Relaxed surfaces of FeCuO2 (P41212)

Miller indices refer to the conventional cell with roughly a = 5.5 Å, c = 6.7 Å. A slab's termination, or an adsorbate's site, needn't be the most stable one. Unless it was free, the lattice is the bulk crystal's, which may come from another functional.

A (100) slab (8 Cu, 8 Fe and 16 O atoms), relaxed in r2SCAN+U:
32
Lattice="5.4676 0 0 0 6.6588 0 0 0 23.3074" pbc="T T F"
O 3.947 1.818 7.262
O 3.908 4.871 7.401
Cu 4.352 0.035 7.463
Cu 2.166 1.366 7.524
O 1.177 3.173 7.548
Fe 2.012 4.877 7.537
Fe 4.823 3.305 7.915
O 0.96 6.516 7.896
Fe 0.877 0.079 9.821
O 4.624 3.254 9.839
O 4.534 0.172 10.196
O 1.888 1.606 10.204
Cu 1.353 3.457 10.238
Cu 3.666 4.971 10.193
Fe 3.709 1.8 10.639
O 1.675 5.307 10.766
O 3.792 1.977 12.541
Fe 1.759 5.129 12.669
Cu 4.115 0.128 13.07
Cu 1.801 1.641 13.114
O 0.934 3.502 13.111
O 3.579 4.935 13.103
Fe 4.59 3.409 13.486
O 0.843 6.583 13.468
O 4.507 3.186 15.412
Fe 0.644 6.634 15.392
Fe 3.456 1.548 15.77
Cu 1.116 3.364 15.845
Cu 3.301 4.696 15.784
O 4.291 6.503 15.759
O 1.559 1.542 15.906
O 1.52 5.147 16.045

A (110) slab (12 Cu, 12 Fe and 24 O atoms), relaxed in r2SCAN+U with the first 24 atoms held:
48
Lattice="6.6588 0 0 0 7.7323 0 0 0 25.7385" pbc="T T F"
O 3.159 1.479 10.843
O 3.5 6.253 10.843
Cu 4.994 2.091 10.936
Fe 1.665 2.616 10.936
Fe 4.994 5.116 10.936
Cu 1.665 5.642 10.936
O 0.171 1.479 11.029
O 6.488 6.253 11.029
Fe 0 0 12.186
O 1.835 3.773 12.415
O 4.824 3.959 12.415
Cu 3.329 0 12.712
Cu 0 3.866 13.027
O 5.165 0.093 13.323
O 1.494 7.639 13.323
Fe 3.329 3.866 13.552
O 3.5 2.387 14.709
O 3.159 5.345 14.709
Fe 4.994 1.25 14.802
Cu 1.665 1.775 14.802
Cu 4.994 5.957 14.802
Fe 1.665 6.482 14.802
O 6.488 2.387 14.895
O 0.171 5.345 14.895
O 6.615 2.697 6.925
Cu 1.187 1.49 7.647
Cu 5.464 1.498 7.747
O 0.083 5.738 7.798
Fe 0.03 4.011 8.232
O 1.776 0.094 8.7
O 4.951 0.062 8.772
Fe 0.048 7.089 8.941
Cu 3.369 3.796 9.116
O 1.538 3.742 9.422
O 5.185 3.96 9.459
Fe 3.34 0.012 9.669
Fe 0.01 3.854 16.069
O 4.867 0.124 16.316
O 1.855 7.638 16.28
Cu 0.04 0.07 16.623
Fe 3.378 4.509 16.798
O 1.622 3.804 16.966
O 5.105 3.772 17.039
Fe 3.36 7.587 17.507
O 3.412 5.86 17.941
Cu 2.135 2.368 17.992
Cu 4.516 2.377 18.092
O 3.286 1.169 18.814

A (210) slab (20 Cu, 20 Fe and 40 O atoms), relaxed in r2SCAN+U with the first 30 atoms held:
80
Lattice="6.6588 0 0 0 12.2259 0 0 0 26.4394" pbc="T T F"
O 4.824 10.624 10.984
O 3.159 3.878 11.154
O 0.171 3.819 11.33
Cu 4.994 4.429 11.436
Cu 0 10.342 11.535
Fe 1.665 4.927 11.602
Fe 0 2.05 11.96
Fe 3.329 10.176 12.034
Fe 4.994 7.299 12.392
Cu 3.329 1.884 12.459
Cu 1.665 7.797 12.559
O 3.5 8.407 12.664
O 6.488 8.348 12.84
O 1.494 1.602 13.01
O 5.165 1.779 13.069
O 1.835 5.557 13.371
O 4.824 5.734 13.43
O 3.159 11.213 13.599
O 0.171 11.154 13.776
Cu 4.994 11.764 13.881
Fe 1.665 0.037 14.047
Cu 0 5.452 13.981
Fe 0 9.385 14.406
Fe 3.329 5.286 14.479
Fe 4.994 2.408 14.838
Cu 3.329 9.219 14.904
Cu 1.665 2.907 15.004
O 3.5 3.517 15.109
O 6.488 3.458 15.285
O 1.494 8.937 15.455
O 2.143 11.257 7.825
Cu 3.976 11.538 7.804
Fe 0.89 0.466 8.033
Cu 1.351 5.127 8.142
O 6.334 5.935 8.151
O 5.736 11.988 8.186
O 1.764 2.222 8.435
O 3.154 5.31 8.536
Cu 0.066 2.871 8.74
O 4.893 3.166 8.757
Fe 4.922 5.001 8.906
O 0.214 8.886 8.999
Cu 5.015 9.236 9.045
Fe 1.775 9.931 9.103
O 3.219 8.784 9.17
Cu 3.02 6.987 9.356
Fe 3.22 2.708 9.554
Fe 0.037 7.136 9.585
Fe 5.172 12.187 9.99
O 3.718 1.096 10.379
Cu 1.953 0.356 10.607
O 0.043 0.851 10.58
O 1.551 6.586 10.634
O 5.143 6.591 10.593
O 1.834 10.554 10.934
O 5.163 9.008 15.506
O 1.813 0.744 15.847
O 4.88 0.75 15.805
Cu 5.282 6.98 15.832
O 3.373 6.485 15.86
O 0.389 6.239 16.06
Fe 1.843 7.374 16.449
Fe 3.366 0.199 16.855
Fe 6.55 4.628 16.886
Cu 6.35 0.349 17.083
Fe 5.104 9.63 17.337
O 6.549 10.778 17.269
Cu 1.686 10.326 17.394
O 3.544 10.675 17.44
Fe 1.593 2.334 17.534
O 1.563 4.169 17.683
Cu 3.396 4.465 17.699
O 6.483 2.026 17.903
O 5.093 5.114 18.004
O 3.004 1.401 18.288
Cu 4.68 2.208 18.297
O 2.407 7.573 18.253
Fe 4.22 6.869 18.407
Cu 0.647 8.024 18.636
O 5.472 8.304 18.615

A (101) slab (12 Cu, 12 Fe and 24 O atoms), relaxed in r2SCAN+U with the first 18 atoms held:
48
Lattice="5.4676 0 0 0 8.6159 0 0 0 26.1421" pbc="T T F"
O 1.112 2.167 10.621
O 3.845 4.208 11.296
Cu 1.478 3.901 11.4
Cu 3.989 8.068 11.573
O 1.622 8.025 11.894
Fe 0.884 1.116 12.17
O 4.488 1.103 12.454
O 0.98 5.087 12.848
Fe 4.584 4.811 12.916
Fe 1.85 6.71 13.226
O 3.714 6.434 13.294
O 1.754 1.802 13.688
Fe 3.618 1.789 13.973
O 4.356 3.496 14.248
Cu 1.255 3.453 14.569
Cu 4.212 7.62 14.742
O 1.112 7.313 14.846
O 3.845 0.738 15.521
O 1.621 2.551 7.442
Cu 3.322 3.179 7.701
O 3.735 6.586 7.95
Cu 2.08 7.371 8.028
Fe 0.94 4.119 8.252
O 0.736 8.571 8.374
O 4.617 3.866 8.796
Fe 4.504 8.038 8.876
Fe 1.752 1.414 8.961
O 3.601 1.042 9.376
O 1.807 5.177 9.535
Fe 3.703 5.393 9.615
Cu 4.194 2.587 10.374
O 4.749 6.824 10.358
Cu 1.381 6.744 10.5
Cu 1.435 0.415 15.678
Cu 4.187 4.662 15.739
O 2.017 4.566 15.991
Fe 1.163 6.172 16.387
O 1.014 1.881 16.836
Fe 4.689 1.384 17.112
O 4.899 5.699 17.178
Fe 2.028 3.336 17.489
O 3.815 2.936 17.71
O 2.146 6.96 17.76
Fe 3.956 7.166 17.981
Cu 0.876 8.139 18.312
Cu 5.103 4.148 18.356
O 4.647 0.2 18.563
O 1.317 4.18 18.93
